Relaxed structures from a DFT study of Mo on Ni's site at the 1/2⟨110⟩ edge dislocation in Ni (Fm-3m)

They can include metastable forms and reference structures, such as a clean host or a free molecule. Learned potentials proposed many of the starting structures, and made any amorphous part.

The defect in the dipole's cell (MoNi743, net moment 474.2 μB), relaxed in RPBE with the first 500 atoms held:
744
Lattice="39.1815 0 0 0.065 24.6281 2.177 0 0 8.7077" pbc="T T T"
Ni 5.108 1.244 0.644
Ni 7.734 1.296 0.631
Ni 10.379 1.299 0.629
Ni 13.014 1.258 0.639
Ni 31.193 6.863 0.636
Ni 33.701 6.915 0.635
Ni 36.202 7.001 0.634
Ni 38.684 7.111 0.64
Ni 26.06 0.731 0.725
Ni 28.665 0.705 0.728
Ni 31.269 0.728 0.726
Ni 23.46 0.802 0.715
Ni 33.866 0.796 0.716
Ni 20.858 0.911 0.698
Ni 36.464 0.9 0.699
Ni 18.248 1.038 0.679
Ni 39.068 1.021 0.682
Ni 2.495 1.144 0.663
Ni 15.633 1.165 0.658
Ni 1.95 7.242 0.672
Ni 16.267 7.271 0.694
Ni 4.35 7.377 0.751
Ni 13.881 7.39 0.792
Ni 6.726 7.414 0.866
Ni 9.112 7.386 0.933
Ni 11.504 7.396 0.901
Ni 17.029 3.124 1.344
Ni 3.725 3.226 1.322
Ni 14.4 3.247 1.309
Ni 6.372 3.305 1.284
Ni 9.052 3.316 1.261
Ni 11.738 3.307 1.273
Ni 24.807 2.797 1.403
Ni 27.382 2.752 1.409
Ni 29.956 2.751 1.409
Ni 32.53 2.794 1.404
Ni 22.227 2.881 1.39
Ni 35.106 2.874 1.392
Ni 19.637 2.994 1.37
Ni 37.691 2.981 1.375
Ni 1.107 3.103 1.352
Ni 32.411 8.943 1.363
Ni 34.887 9.013 1.372
Ni 37.35 9.117 1.386
Ni 0.614 9.246 1.412
Ni 34.765 15.207 1.408
Ni 3.046 9.382 1.454
Ni 15.171 9.404 1.471
Ni 5.475 9.473 1.51
Ni 12.743 9.474 1.529
Ni 37.196 15.342 1.452
Ni 0.458 15.472 1.48
Ni 2.919 15.581 1.495
Ni 5.393 15.655 1.505
Ni 7.874 15.692 1.512
Ni 10.355 15.694 1.513
Ni 12.835 15.663 1.506
Ni 7.901 9.487 1.557
Ni 10.321 9.48 1.565
Ni 7.706 5.32 1.839
Ni 10.4 5.315 1.826
Ni 4.979 5.29 1.928
Ni 13.115 5.297 1.888
Ni 18.449 5.08 2.047
Ni 2.304 5.186 2.016
Ni 15.824 5.208 1.991
Ni 26.131 4.813 2.101
Ni 28.675 4.793 2.104
Ni 31.219 4.811 2.102
Ni 23.583 4.872 2.093
Ni 33.765 4.868 2.095
Ni 21.026 4.964 2.076
Ni 36.318 4.956 2.081
Ni 38.884 5.065 2.058
Ni 33.618 11.035 2.101
Ni 36.073 11.129 2.122
Ni 38.519 11.255 2.146
Ni 6.521 23.87 2.143
Ni 9.123 23.899 2.14
Ni 11.729 23.88 2.143
Ni 1.777 11.389 2.175
Ni 4.22 11.498 2.208
Ni 13.998 11.509 2.219
Ni 6.668 11.551 2.242
Ni 35.863 17.345 2.189
Ni 38.304 17.478 2.225
Ni 1.602 17.592 2.234
Ni 4.101 17.68 2.233
Ni 6.608 17.737 2.232
Ni 11.627 17.743 2.233
Ni 9.118 17.758 2.233
Ni 30.05 23.306 2.238
Ni 32.679 23.351 2.227
Ni 35.293 23.446 2.207
Ni 37.903 23.568 2.189
Ni 1.325 23.69 2.171
Ni 16.931 23.709 2.169
Ni 3.924 23.797 2.155
Ni 14.329 23.814 2.152
Ni 9.111 11.559 2.261
Ni 11.552 11.55 2.251
Ni 1.19 1.083 2.85
Ni 16.941 1.103 2.846
Ni 3.801 1.199 2.83
Ni 14.324 1.217 2.825
Ni 6.419 1.277 2.813
Ni 9.055 1.302 2.806
Ni 11.7 1.285 2.81
Ni 29.938 6.85 2.813
Ni 32.447 6.885 2.813
Ni 34.953 6.954 2.812
Ni 37.446 7.053 2.812
Ni 0.732 7.174 2.829
Ni 17.476 7.196 2.843
Ni 34.812 13.142 2.85
Ni 27.362 0.712 2.904
Ni 29.968 0.711 2.905
Ni 24.76 0.761 2.898
Ni 32.568 0.757 2.899
Ni 35.164 0.845 2.885
Ni 22.16 0.853 2.884
Ni 19.554 0.973 2.865
Ni 37.765 0.959 2.868
Ni 3.156 7.313 2.882
Ni 15.07 7.342 2.914
Ni 37.253 13.266 2.881
Ni 0.512 13.399 2.909
Ni 2.961 13.516 2.931
Ni 5.305 19.762 2.947
Ni 7.85 19.805 2.942
Ni 10.393 19.809 2.942
Ni 12.938 19.773 2.947
Ni 5.539 7.412 2.986
Ni 12.693 7.405 3.028
Ni 5.42 13.593 2.951
Ni 7.882 13.627 2.967
Ni 10.342 13.628 2.97
Ni 12.802 13.6 2.956
Ni 36.792 19.465 3.01
Ni 0.195 19.583 2.977
Ni 2.755 19.685 2.958
Ni 7.917 7.398 3.088
Ni 10.31 7.385 3.107
Ni 34.149 19.347 3.078
Ni 7.709 3.316 3.446
Ni 10.396 3.313 3.439
Ni 38.988 3.041 3.541
Ni 18.335 3.058 3.535
Ni 2.413 3.166 3.515
Ni 15.718 3.189 3.505
Ni 5.044 3.275 3.48
Ni 13.074 3.287 3.467
Ni 33.65 8.973 3.544
Ni 28.669 2.746 3.586
Ni 23.518 2.835 3.574
Ni 26.095 2.769 3.584
Ni 31.243 2.767 3.585
Ni 33.817 2.83 3.576
Ni 20.934 2.935 3.558
Ni 36.397 2.925 3.561
Ni 36.121 9.061 3.555
Ni 38.576 9.179 3.574
Ni 1.832 9.315 3.608
Ni 35.98 15.273 3.609
Ni 38.416 15.409 3.645
Ni 3.975 21.765 3.647
Ni 6.55 21.832 3.638
Ni 11.697 21.841 3.638
Ni 14.274 21.78 3.647
Ni 9.123 21.859 3.636
Ni 4.26 9.437 3.658
Ni 13.957 9.45 3.677
Ni 6.689 9.487 3.714
Ni 9.111 9.482 3.743
Ni 11.531 9.481 3.729
Ni 1.686 15.53 3.666
Ni 4.155 15.623 3.677
Ni 6.633 15.678 3.686
Ni 9.115 15.697 3.69
Ni 11.595 15.683 3.687
Ni 32.739 21.32 3.747
Ni 35.373 21.423 3.711
Ni 37.983 21.548 3.684
Ni 1.394 21.666 3.663
Ni 9.055 5.318 4.001
Ni 11.751 5.312 4.023
Ni 6.346 5.315 4.052
Ni 14.48 5.262 4.12
Ni 19.742 5.019 4.241
Ni 37.598 5.008 4.248
Ni 0.997 5.125 4.218
Ni 17.145 5.144 4.201
Ni 3.63 5.245 4.156
Ni 24.858 4.838 4.275
Ni 27.404 4.798 4.28
Ni 29.947 4.797 4.28
Ni 32.491 4.835 4.277
Ni 22.306 4.915 4.263
Ni 35.04 4.909 4.266
Ni 34.847 11.077 4.288
Ni 37.297 11.19 4.31
Ni 0.557 11.322 4.337
Ni 34.66 17.274 4.329
Ni 2.625 23.747 4.339
Ni 5.222 23.839 4.325
Ni 15.63 23.765 4.337
Ni 7.821 23.89 4.318
Ni 10.426 23.895 4.318
Ni 13.029 23.852 4.323
Ni 2.998 11.449 4.368
Ni 5.444 11.532 4.402
Ni 12.774 11.536 4.413
Ni 7.89 11.559 4.431
Ni 10.331 11.557 4.436
Ni 37.078 17.414 4.389
Ni 0.359 17.538 4.409
Ni 2.849 17.64 4.411
Ni 5.354 17.713 4.409
Ni 12.881 17.723 4.41
Ni 7.863 17.752 4.409
Ni 10.373 17.755 4.41
Ni 31.367 23.322 4.411
Ni 33.986 23.393 4.394
Ni 36.598 23.506 4.375
Ni 18.234 23.647 4.355
Ni 39.206 23.63 4.357
Ni 18.248 1.038 5.032
Ni 39.068 1.021 5.036
Ni 2.495 1.144 5.017
Ni 5.109 1.244 4.998
Ni 15.633 1.165 5.012
Ni 7.734 1.296 4.985
Ni 10.379 1.299 4.983
Ni 13.014 1.258 4.993
Ni 31.193 6.863 4.99
Ni 33.701 6.915 4.989
Ni 36.202 7.001 4.988
Ni 38.684 7.111 4.994
Ni 1.95 7.242 5.026
Ni 16.267 7.271 5.048
Ni 36.033 13.2 5.043
Ni 26.06 0.731 5.079
Ni 28.665 0.706 5.082
Ni 31.269 0.728 5.08
Ni 23.46 0.802 5.069
Ni 33.866 0.796 5.069
Ni 20.858 0.911 5.052
Ni 36.464 0.9 5.053
Ni 4.35 7.376 5.105
Ni 13.881 7.39 5.146
Ni 38.473 13.333 5.073
Ni 1.735 13.461 5.097
Ni 4.189 13.56 5.118
Ni 6.651 13.615 5.137
Ni 9.112 13.63 5.148
Ni 11.572 13.618 5.142
Ni 1.477 19.636 5.143
Ni 4.031 19.727 5.128
Ni 14.212 19.741 5.128
Ni 6.578 19.788 5.12
Ni 9.122 19.812 5.119
Ni 11.665 19.796 5.121
Ni 6.726 7.414 5.22
Ni 35.48 19.403 5.214
Ni 38.089 19.525 5.168
Ni 9.112 7.386 5.287
Ni 11.504 7.395 5.255
Ni 6.372 3.305 5.638
Ni 9.051 3.316 5.615
Ni 11.738 3.307 5.626
Ni 22.227 2.881 5.744
Ni 35.106 2.874 5.746
Ni 19.637 2.994 5.724
Ni 37.691 2.981 5.728
Ni 1.107 3.103 5.706
Ni 17.029 3.124 5.698
Ni 3.725 3.226 5.675
Ni 14.4 3.247 5.663
Ni 32.411 8.943 5.716
Ni 34.887 9.013 5.726
Ni 37.35 9.117 5.739
Ni 24.807 2.797 5.757
Ni 27.382 2.752 5.762
Ni 29.956 2.751 5.763
Ni 32.53 2.794 5.758
Ni 0.614 9.246 5.765
Ni 3.046 9.382 5.808
Ni 15.171 9.404 5.825
Ni 34.765 15.207 5.761
Ni 37.196 15.342 5.806
Ni 0.458 15.472 5.834
Ni 2.919 15.581 5.849
Ni 0.1 21.609 5.85
Ni 2.686 21.719 5.832
Ni 15.564 21.736 5.831
Ni 5.263 21.803 5.819
Ni 12.985 21.815 5.818
Ni 7.837 21.851 5.813
Ni 10.41 21.855 5.814
Ni 5.475 9.473 5.864
Ni 7.901 9.487 5.911
Ni 10.321 9.48 5.919
Ni 12.743 9.474 5.883
Ni 5.393 15.655 5.858
Ni 7.874 15.692 5.866
Ni 10.355 15.694 5.867
Ni 12.835 15.663 5.86
Ni 34.06 21.365 5.905
Ni 36.681 21.485 5.874
Ni 7.706 5.32 6.193
Ni 10.4 5.315 6.18
Ni 13.115 5.297 6.241
Ni 15.824 5.208 6.345
Ni 4.98 5.29 6.282
Ni 23.583 4.872 6.447
Ni 33.765 4.868 6.449
Ni 21.026 4.964 6.43
Ni 36.318 4.956 6.435
Ni 18.449 5.08 6.401
Ni 38.884 5.065 6.412
Ni 2.304 5.186 6.37
Ni 26.131 4.813 6.455
Ni 28.675 4.793 6.458
Ni 31.219 4.811 6.456
Ni 33.618 11.035 6.455
Ni 36.073 11.129 6.476
Ni 38.519 11.255 6.5
Ni 1.777 11.389 6.529
Ni 35.863 17.345 6.543
Ni 37.903 23.568 6.542
Ni 1.325 23.69 6.525
Ni 16.931 23.709 6.523
Ni 3.924 23.797 6.508
Ni 14.329 23.814 6.506
Ni 6.521 23.87 6.497
Ni 9.123 23.899 6.494
Ni 11.729 23.88 6.496
Ni 4.22 11.498 6.562
Ni 13.998 11.509 6.572
Ni 6.668 11.551 6.596
Ni 9.111 11.559 6.614
Ni 11.552 11.55 6.605
Ni 38.304 17.478 6.579
Ni 1.602 17.592 6.588
Ni 4.101 17.68 6.587
Ni 6.608 17.737 6.586
Ni 11.627 17.743 6.587
Ni 9.118 17.758 6.587
Ni 30.05 23.306 6.592
Ni 32.679 23.351 6.581
Ni 35.293 23.446 6.561
Ni 35.164 0.845 7.239
Ni 22.16 0.853 7.238
Ni 19.554 0.973 7.219
Ni 37.765 0.959 7.222
Ni 1.19 1.083 7.204
Ni 16.941 1.103 7.2
Ni 3.801 1.199 7.184
Ni 14.324 1.217 7.179
Ni 6.419 1.277 7.167
Ni 9.056 1.302 7.16
Ni 11.699 1.285 7.164
Ni 29.938 6.85 7.167
Ni 32.447 6.885 7.167
Ni 34.953 6.954 7.166
Ni 37.446 7.053 7.167
Ni 0.732 7.174 7.183
Ni 17.476 7.196 7.197
Ni 3.156 7.313 7.236
Ni 34.812 13.142 7.204
Ni 37.253 13.266 7.235
Ni 27.362 0.712 7.258
Ni 29.968 0.711 7.259
Ni 24.76 0.761 7.252
Ni 32.568 0.757 7.253
Ni 15.07 7.342 7.268
Ni 5.539 7.412 7.34
Ni 0.512 13.399 7.263
Ni 2.961 13.516 7.285
Ni 5.42 13.593 7.305
Ni 7.882 13.627 7.321
Ni 10.342 13.628 7.324
Ni 12.802 13.6 7.31
Ni 0.195 19.583 7.331
Ni 2.755 19.685 7.312
Ni 5.305 19.762 7.3
Ni 7.85 19.805 7.296
Ni 10.393 19.809 7.296
Ni 12.938 19.773 7.301
Ni 7.917 7.398 7.442
Ni 12.694 7.405 7.382
Ni 34.149 19.347 7.432
Ni 36.792 19.465 7.364
Ni 10.31 7.385 7.461
Ni 5.044 3.275 7.834
Ni 7.709 3.316 7.8
Ni 10.396 3.314 7.793
Ni 13.074 3.287 7.821
Ni 28.669 2.746 7.94
Ni 23.518 2.835 7.928
Ni 26.095 2.769 7.938
Ni 31.243 2.767 7.939
Ni 33.817 2.83 7.93
Ni 20.934 2.935 7.912
Ni 36.397 2.925 7.915
Ni 38.988 3.041 7.895
Ni 18.335 3.058 7.889
Ni 2.413 3.167 7.869
Ni 15.718 3.19 7.859
Ni 33.65 8.973 7.898
Ni 36.121 9.061 7.909
Ni 38.576 9.179 7.928
Ni 1.832 9.315 7.962
Ni 4.26 9.437 8.012
Ni 13.957 9.45 8.031
Ni 35.98 15.273 7.963
Ni 38.416 15.409 7.999
Ni 1.686 15.53 8.02
Ni 4.155 15.623 8.031
Ni 6.633 15.678 8.04
Ni 9.115 15.697 8.045
Ni 11.595 15.683 8.042
Ni 37.984 21.548 8.038
Ni 1.394 21.666 8.017
Ni 3.975 21.765 8.001
Ni 6.55 21.832 7.992
Ni 11.697 21.841 7.992
Ni 14.274 21.78 8.001
Ni 9.123 21.859 7.99
Ni 6.689 9.487 8.068
Ni 9.111 9.482 8.098
Ni 11.531 9.481 8.083
Ni 32.739 21.32 8.101
Ni 35.373 21.423 8.065
Ni 6.346 5.315 8.406
Ni 9.054 5.318 8.355
Ni 11.751 5.312 8.377
Ni 3.63 5.245 8.51
Ni 14.48 5.262 8.474
Ni 24.858 4.838 8.629
Ni 27.404 4.798 8.634
Ni 29.947 4.797 8.635
Ni 32.491 4.835 8.631
Ni 22.306 4.915 8.617
Ni 35.04 4.909 8.62
Ni 19.742 5.019 8.595
Ni 37.598 5.008 8.602
Ni 0.997 5.125 8.572
Ni 17.145 5.144 8.556
Ni 34.847 11.077 8.642
Ni 37.297 11.19 8.664
Ni 0.557 11.322 8.691
Ni 2.998 11.449 8.722
Ni 34.66 17.274 8.683
Ni 37.078 17.414 8.743
Ni 33.986 23.393 8.749
Ni 36.598 23.506 8.729
Ni 18.234 23.647 8.709
Ni 39.206 23.63 8.711
Ni 2.625 23.747 8.694
Ni 5.222 23.839 8.679
Ni 15.63 23.765 8.691
Ni 7.821 23.89 8.672
Ni 10.426 23.895 8.672
Ni 13.029 23.852 8.677
Ni 5.444 11.532 8.757
Ni 12.774 11.536 8.767
Ni 7.89 11.559 8.785
Ni 10.331 11.557 8.79
Ni 0.359 17.538 8.763
Ni 2.85 17.64 8.765
Ni 5.354 17.713 8.763
Ni 12.881 17.723 8.764
Ni 7.863 17.752 8.763
Ni 10.373 17.755 8.764
Ni 31.367 23.322 8.765
Ni 36.033 13.2 9.397
Ni 38.473 13.333 9.427
Ni 1.735 13.461 9.452
Ni 4.189 13.56 9.472
Ni 6.651 13.615 9.491
Ni 9.112 13.63 9.502
Ni 11.572 13.618 9.496
Ni 38.089 19.525 9.522
Ni 1.477 19.636 9.497
Ni 4.031 19.727 9.482
Ni 14.212 19.741 9.482
Ni 6.578 19.788 9.475
Ni 9.121 19.812 9.473
Ni 11.665 19.796 9.475
Ni 35.48 19.403 9.569
Ni 36.681 21.485 10.228
Ni 0.1 21.609 10.204
Ni 2.686 21.719 10.186
Ni 15.564 21.736 10.185
Ni 5.263 21.803 10.173
Ni 12.985 21.815 10.173
Ni 7.837 21.851 10.168
Ni 10.41 21.855 10.168
Ni 34.06 21.365 10.259
Ni 28.683 6.846 0.636
Ni 23.667 6.918 0.637
Ni 26.174 6.864 0.637
Ni 21.171 7.008 0.637
Ni 18.698 7.127 0.649
Ni 24.97 8.944 1.366
Ni 27.449 8.912 1.357
Ni 29.93 8.911 1.356
Ni 22.498 9.017 1.377
Ni 20.04 9.131 1.393
Ni 17.599 9.268 1.423
Ni 25.081 15.135 1.367
Ni 32.34 15.127 1.352
Ni 22.627 15.22 1.419
Ni 20.197 15.357 1.449
Ni 17.759 15.49 1.479
Ni 15.303 15.596 1.496
Ni 28.71 17.221 1.935
Ni 26.324 17.202 1.989
Ni 31.096 17.195 1.989
Ni 23.775 11.024 2.117
Ni 26.234 10.989 2.085
Ni 28.695 10.974 2.074
Ni 31.156 10.986 2.083
Ni 21.323 11.14 2.126
Ni 18.879 11.272 2.15
Ni 23.938 17.232 2.087
Ni 33.47 17.217 2.103
Ni 16.441 11.409 2.182
Ni 21.538 17.36 2.181
Ni 19.103 17.494 2.224
Ni 16.628 17.609 2.234
Ni 14.132 17.694 2.234
Ni 27.405 23.309 2.238
Ni 24.774 23.358 2.227
Ni 22.152 23.459 2.209
Ni 19.538 23.584 2.189
Ni 24.92 6.886 2.814
Ni 27.428 6.851 2.813
Ni 22.417 6.958 2.813
Ni 19.93 7.065 2.817
Ni 27.48 13.049 2.789
Ni 29.921 13.046 2.788
Ni 25.035 13.07 2.823
Ni 32.366 13.067 2.815
Ni 22.586 13.149 2.857
Ni 20.146 13.278 2.881
Ni 17.706 13.416 2.909
Ni 15.259 13.53 2.934
Ni 20.639 19.48 3.02
Ni 18.049 19.6 2.981
Ni 15.488 19.702 2.959
Ni 23.297 19.36 3.092
Ni 26.022 19.298 3.183
Ni 28.721 19.289 3.22
Ni 31.425 19.288 3.183
Ni 26.21 8.924 3.537
Ni 28.691 8.907 3.531
Ni 31.171 8.922 3.535
Ni 26.301 15.124 3.505
Ni 28.709 15.124 3.48
Ni 31.127 15.117 3.502
Ni 23.733 8.971 3.552
Ni 21.266 9.07 3.56
Ni 18.816 9.196 3.581
Ni 16.384 9.34 3.622
Ni 23.854 15.164 3.553
Ni 33.553 15.156 3.557
Ni 21.403 15.283 3.603
Ni 18.981 15.424 3.643
Ni 16.534 15.546 3.665
Ni 14.07 15.634 3.678
Ni 24.709 21.332 3.748
Ni 22.067 21.432 3.715
Ni 19.45 21.564 3.688
Ni 16.856 21.684 3.664
Ni 27.383 21.294 3.779
Ni 30.069 21.289 3.779
Ni 27.509 17.218 4.125
Ni 29.903 17.212 4.127
Ni 25.124 17.205 4.203
Ni 32.281 17.19 4.22
Ni 25.005 11.008 4.275
Ni 27.467 10.977 4.254
Ni 29.927 10.976 4.253
Ni 32.388 11.005 4.268
Ni 22.546 11.082 4.295
Ni 20.097 11.2 4.313
Ni 17.658 11.341 4.342
Ni 22.74 17.276 4.307
Ni 15.219 11.466 4.377
Ni 20.328 17.424 4.385
Ni 17.87 17.554 4.408
Ni 15.383 17.655 4.411
Ni 26.087 23.329 4.41
Ni 28.728 23.303 4.416
Ni 23.462 23.402 4.394
Ni 20.846 23.517 4.375
Ni 28.683 6.846 4.99
Ni 23.667 6.918 4.99
Ni 26.174 6.863 4.99
Ni 21.171 7.007 4.99
Ni 18.698 7.126 5.002
Ni 28.703 13.045 4.961
Ni 23.81 13.1 5.01
Ni 26.262 13.053 4.977
Ni 31.144 13.05 4.976
Ni 33.59 13.096 5.009
Ni 21.36 13.204 5.041
Ni 18.924 13.347 5.072
Ni 16.483 13.478 5.099
Ni 14.03 13.571 5.122
Ni 16.767 19.654 5.145
Ni 21.964 19.41 5.224
Ni 19.342 19.539 5.174
Ni 24.68 19.338 5.311
Ni 32.792 19.307 5.309
Ni 27.378 19.294 5.39
Ni 30.069 19.286 5.389
Ni 24.971 8.942 5.72
Ni 27.453 8.905 5.709
Ni 29.932 8.91 5.71
Ni 22.497 9.015 5.731
Ni 20.036 9.122 5.744
Ni 25.078 15.137 5.686
Ni 27.503 15.123 5.665
Ni 29.918 15.119 5.661
Ni 32.34 15.126 5.704
Ni 22.625 15.212 5.741
Ni 17.598 9.267 5.777
Ni 20.195 15.351 5.803
Ni 17.759 15.488 5.832
Ni 15.303 15.595 5.848
Ni 26.049 21.314 5.945
Ni 31.408 21.296 5.942
Ni 23.385 21.376 5.906
Ni 20.759 21.495 5.876
Ni 18.152 21.625 5.851
Ni 28.727 21.291 5.961
Ni 26.312 17.215 6.331
Ni 28.706 17.22 6.289
Ni 31.094 17.194 6.342
Ni 26.244 10.97 6.434
Ni 28.698 10.971 6.428
Ni 31.158 10.985 6.436
Ni 23.927 17.251 6.425
Ni 23.775 11.035 6.459
Ni 21.312 11.117 6.474
Ni 18.876 11.269 6.504
Ni 16.44 11.409 6.536
Ni 33.469 17.216 6.456
Ni 21.537 17.352 6.532
Ni 19.539 23.582 6.541
Ni 19.103 17.492 6.577
Ni 16.629 17.608 6.588
Ni 14.132 17.694 6.587
Ni 27.407 23.312 6.593
Ni 24.772 23.359 6.58
Ni 22.153 23.456 6.561
Ni 27.487 13.042 7.142
Ni 29.925 13.043 7.141
Ni 27.428 6.849 7.167
Ni 24.92 6.886 7.168
Ni 22.417 6.958 7.167
Ni 19.93 7.062 7.171
Ni 22.577 13.134 7.2
Ni 25.043 13.06 7.166
Ni 32.368 13.065 7.168
Ni 20.139 13.271 7.234
Ni 17.703 13.415 7.263
Ni 15.257 13.53 7.287
Ni 18.051 19.599 7.334
Ni 15.488 19.702 7.312
Ni 23.295 19.373 7.441
Ni 20.646 19.476 7.373
Ni 26.021 19.308 7.537
Ni 31.426 19.288 7.536
Ni 28.723 19.289 7.575
Ni 28.73 15.122 7.833
Ni 26.21 8.921 7.892
Ni 28.69 8.907 7.886
Ni 31.171 8.922 7.89
Ni 23.733 8.975 7.902
Ni 21.266 9.067 7.915
Ni 18.817 9.196 7.936
Ni 26.31 15.123 7.852
Ni 31.136 15.117 7.856
Mo 23.857 15.184 7.908
Ni 33.554 15.156 7.911
Ni 16.385 9.34 7.976
Ni 21.396 15.282 7.96
Ni 18.962 15.426 7.998
Ni 16.526 15.547 8.019
Ni 14.07 15.634 8.032
Ni 19.453 21.562 8.039
Ni 16.857 21.684 8.017
Ni 24.708 21.335 8.103
Ni 27.384 21.295 8.135
Ni 30.07 21.289 8.133
Ni 22.066 21.438 8.069
Ni 27.523 17.216 8.475
Ni 29.909 17.213 8.481
Ni 25.005 11.004 8.626
Ni 27.465 10.977 8.608
Ni 29.926 10.976 8.607
Ni 32.387 11.004 8.622
Ni 22.547 11.078 8.647
Ni 25.154 17.231 8.578
Ni 32.284 17.191 8.575
Ni 20.1 11.202 8.667
Ni 17.66 11.342 8.696
Ni 15.22 11.466 8.731
Ni 22.731 17.309 8.675
Ni 20.32 17.429 8.74
Ni 23.462 23.404 8.749
Ni 20.844 23.52 8.728
Ni 17.867 17.556 8.763
Ni 15.381 17.656 8.765
Ni 26.086 23.328 8.764
Ni 28.729 23.303 8.771
Ni 28.702 13.045 9.315
Ni 26.261 13.053 9.333
Ni 31.143 13.051 9.33
Ni 23.81 13.092 9.375
Ni 33.59 13.096 9.363
Ni 21.363 13.208 9.4
Ni 18.927 13.35 9.426
Ni 16.484 13.479 9.452
Ni 14.031 13.571 9.476
Ni 19.34 19.543 9.528
Ni 16.766 19.655 9.499
Ni 21.951 19.443 9.592
Ni 24.64 19.329 9.671
Ni 27.371 19.289 9.742
Ni 30.069 19.287 9.743
Ni 32.792 19.307 9.663
Ni 27.506 15.123 10.015
Ni 29.919 15.12 10.016
Ni 20.75 21.506 10.233
Ni 18.15 21.627 10.205
Ni 26.041 21.303 10.296
Ni 28.725 21.289 10.315
Ni 31.408 21.296 10.296
Ni 23.383 21.384 10.264
